Relaxed structures from a DFT study of these cases:
- P in place of one Cu atom in the top plane of the Cu(110) surface
- P in place of one Cu atom 1.2 Å below the Cu(110) surface
- P in place of one Cu atom 2.5 Å below the Cu(110) surface
- P in place of one Cu atom 3.7 Å below the Cu(110) surface

They can include metastable forms, forms that only their symmetry keeps from distorting, and reference structures, such as a clean host or a free molecule. Many lattices were held, and may come from another functional. Learned potentials proposed many of the starting structures, and made any amorphous part.

A slab (53 Cu and 1 P atoms), relaxed in rev-vdW-DF2 with the first 18 atoms held:
54
Lattice="7.6515 0 0 -2.5505 7.2139 0 0 0 23.7" pbc="T T F"
Cu 0 0 5.5
Cu 3.401 1.202 5.5
Cu -0.85 2.405 5.5
Cu 2.551 3.607 5.5
Cu -1.7 4.809 5.5
Cu 1.7 6.012 5.5
Cu 5.526 0.601 6.775
Cu 1.275 1.803 6.775
Cu 4.676 3.006 6.775
Cu 0.425 4.208 6.775
Cu 3.826 5.41 6.775
Cu -0.425 6.613 6.775
Cu 0 0 8.05
Cu 3.401 1.202 8.05
Cu -0.85 2.405 8.05
Cu 2.551 3.607 8.05
Cu -1.7 4.809 8.05
Cu 1.7 6.012 8.05
Cu 5.527 0.603 9.325
Cu 1.274 1.8 9.323
Cu 4.678 3.005 9.327
Cu 0.423 4.209 9.327
Cu 3.827 5.414 9.323
Cu -0.426 6.611 9.325
Cu 0 0 10.618
Cu 3.4 1.202 10.604
Cu -0.844 2.402 10.611
Cu 2.55 3.607 10.603
Cu 5.945 4.812 10.611
Cu 1.701 6.012 10.604
Cu 5.527 0.603 11.877
Cu 1.284 1.81 11.891
Cu 4.676 3.005 11.88
Cu 0.425 4.209 11.88
Cu 3.817 5.404 11.891
Cu -0.426 6.611 11.877
Cu 6.796 2.413 13.145
Cu -1.695 4.801 13.145
Cu 0 0 13.151
Cu 3.42 1.204 13.154
Cu 2.55 3.607 13.166
Cu 1.681 6.011 13.154
Cu 5.538 0.578 14.483
Cu 1.273 1.788 14.493
Cu 4.696 3.022 14.476
Cu 0.405 4.192 14.476
Cu 3.827 5.426 14.492
Cu -0.437 6.636 14.483
P 0 0 15.571
Cu 3.445 1.225 15.626
Cu 2.55 3.607 15.623
Cu 1.656 5.99 15.626
Cu 6.805 2.366 15.67
Cu -1.705 4.85 15.67

A slab (53 Cu and 1 P atoms), relaxed in rev-vdW-DF2 with the first 18 atoms held:
54
Lattice="7.6515 0 0 -2.5505 7.2139 0 0 0 23.7" pbc="T T F"
Cu 0 0 5.5
Cu 3.401 1.202 5.5
Cu -0.85 2.405 5.5
Cu 2.551 3.607 5.5
Cu -1.7 4.809 5.5
Cu 1.7 6.012 5.5
Cu 5.526 0.601 6.775
Cu 1.275 1.803 6.775
Cu 4.676 3.006 6.775
Cu 0.425 4.208 6.775
Cu 3.826 5.41 6.775
Cu -0.425 6.613 6.775
Cu 0 0 8.05
Cu 3.401 1.202 8.05
Cu -0.85 2.405 8.05
Cu 2.551 3.607 8.05
Cu -1.7 4.809 8.05
Cu 1.7 6.012 8.05
Cu 5.526 0.601 9.325
Cu 1.277 1.803 9.326
Cu 4.677 3.007 9.328
Cu 0.425 4.208 9.323
Cu 3.825 5.408 9.328
Cu -0.427 6.612 9.326
Cu 7.649 0 10.606
Cu 3.403 1.2 10.606
Cu -0.846 2.411 10.616
Cu 2.549 3.611 10.615
Cu -1.698 4.803 10.615
Cu 1.698 6.004 10.616
Cu 5.527 0.602 11.884
Cu 1.272 1.809 11.871
Cu 4.676 3.001 11.885
Cu 0.426 4.208 11.914
Cu 3.826 5.414 11.885
Cu -0.421 6.605 11.872
Cu 3.407 1.204 13.152
Cu 6.787 2.41 13.162
Cu 2.545 3.617 13.156
Cu -1.695 4.799 13.157
Cu 1.716 6.009 13.162
Cu 5.095 7.211 13.152
Cu 1.271 1.807 14.403
Cu -0.42 6.608 14.406
Cu 5.527 0.605 14.505
Cu 4.663 3.022 14.489
Cu 3.837 5.398 14.488
Cu 0.01 0.004 15.608
Cu 3.389 1.205 15.608
Cu -0.756 2.461 15.624
Cu 2.435 3.59 15.619
Cu -1.595 4.832 15.622
Cu 1.612 5.968 15.626
P 0.422 4.219 16.461

A slab (53 Cu and 1 P atoms), relaxed in rev-vdW-DF2 with the first 18 atoms held:
54
Lattice="7.6515 0 0 -2.5505 7.2139 0 0 0 23.7" pbc="T T F"
Cu 0 0 5.5
Cu 3.401 1.202 5.5
Cu -0.85 2.405 5.5
Cu 2.551 3.607 5.5
Cu -1.7 4.809 5.5
Cu 1.7 6.012 5.5
Cu 5.526 0.601 6.775
Cu 1.275 1.803 6.775
Cu 4.676 3.006 6.775
Cu 0.425 4.208 6.775
Cu 3.826 5.41 6.775
Cu -0.425 6.613 6.775
Cu 0 0 8.05
Cu 3.401 1.202 8.05
Cu -0.85 2.405 8.05
Cu 2.551 3.607 8.05
Cu -1.7 4.809 8.05
Cu 1.7 6.012 8.05
Cu 5.529 0.604 9.333
Cu 1.281 1.804 9.333
Cu 4.671 3.002 9.325
Cu 0.43 4.212 9.325
Cu 3.82 5.41 9.333
Cu -0.428 6.61 9.333
Cu 0 0 10.595
Cu 3.405 1.197 10.618
Cu -0.849 2.419 10.596
Cu 2.551 3.607 10.621
Cu 5.951 4.794 10.596
Cu 1.696 6.016 10.618
Cu 5.536 0.603 11.895
Cu 1.278 1.806 11.899
Cu 4.686 3.005 11.894
Cu 0.416 4.208 11.894
Cu 3.823 5.408 11.899
Cu -0.434 6.61 11.894
P 0.001 0 13.079
Cu 3.425 1.205 13.16
Cu -0.845 2.406 13.173
Cu 2.551 3.607 13.158
Cu 5.947 4.807 13.172
Cu 1.677 6.008 13.16
Cu 5.531 0.61 14.491
Cu 1.281 1.812 14.491
Cu 4.687 3.008 14.488
Cu 0.415 4.206 14.487
Cu 3.822 5.403 14.491
Cu -0.43 6.604 14.49
Cu 0 0 15.606
Cu 3.401 1.198 15.627
Cu 2.551 3.608 15.633
Cu 1.7 6.017 15.627
Cu -0.846 2.408 15.678
Cu 5.948 4.806 15.678

A slab (53 Cu and 1 P atoms), relaxed in rev-vdW-DF2 with the first 18 atoms held:
54
Lattice="7.6515 0 0 -2.5505 7.2139 0 0 0 23.7" pbc="T T F"
Cu 0 0 5.5
Cu 3.401 1.202 5.5
Cu -0.85 2.405 5.5
Cu 2.551 3.607 5.5
Cu -1.7 4.809 5.5
Cu 1.7 6.012 5.5
Cu 5.526 0.601 6.775
Cu 1.275 1.803 6.775
Cu 4.676 3.006 6.775
Cu 0.425 4.208 6.775
Cu 3.826 5.41 6.775
Cu -0.425 6.613 6.775
Cu 0 0 8.05
Cu 3.401 1.202 8.05
Cu -0.85 2.405 8.05
Cu 2.551 3.607 8.05
Cu -1.7 4.809 8.05
Cu 1.7 6.012 8.05
Cu 5.521 0.602 9.331
Cu 1.275 1.803 9.319
Cu 4.681 3.005 9.331
Cu 0.423 4.218 9.31
Cu 3.826 5.411 9.328
Cu -0.423 6.603 9.31
Cu 3.395 1.2 10.597
Cu -0.845 2.407 10.597
Cu 2.557 3.61 10.596
Cu -1.693 4.807 10.606
Cu 1.693 6.013 10.606
Cu 5.095 7.211 10.596
Cu 5.504 0.598 11.881
P 1.275 1.803 11.883
Cu 4.698 3.008 11.881
Cu 0.427 4.216 11.884
Cu 3.826 5.41 11.887
Cu -0.427 6.605 11.884
Cu 0.012 0.009 13.141
Cu 3.375 1.197 13.144
Cu -0.824 2.41 13.144
Cu 2.539 3.597 13.14
Cu -1.682 4.815 13.156
Cu 1.682 6.005 13.156
Cu 5.523 0.606 14.436
Cu 4.68 3 14.436
Cu 3.826 5.41 14.438
Cu 1.275 1.803 14.535
Cu 0.425 4.221 14.516
Cu -0.424 6.599 14.516
Cu 3.425 1.205 15.62
Cu 6.777 2.401 15.62
Cu 2.585 3.617 15.618
Cu 5.912 4.792 15.635
Cu 1.74 6.029 15.635
Cu 5.067 7.203 15.618
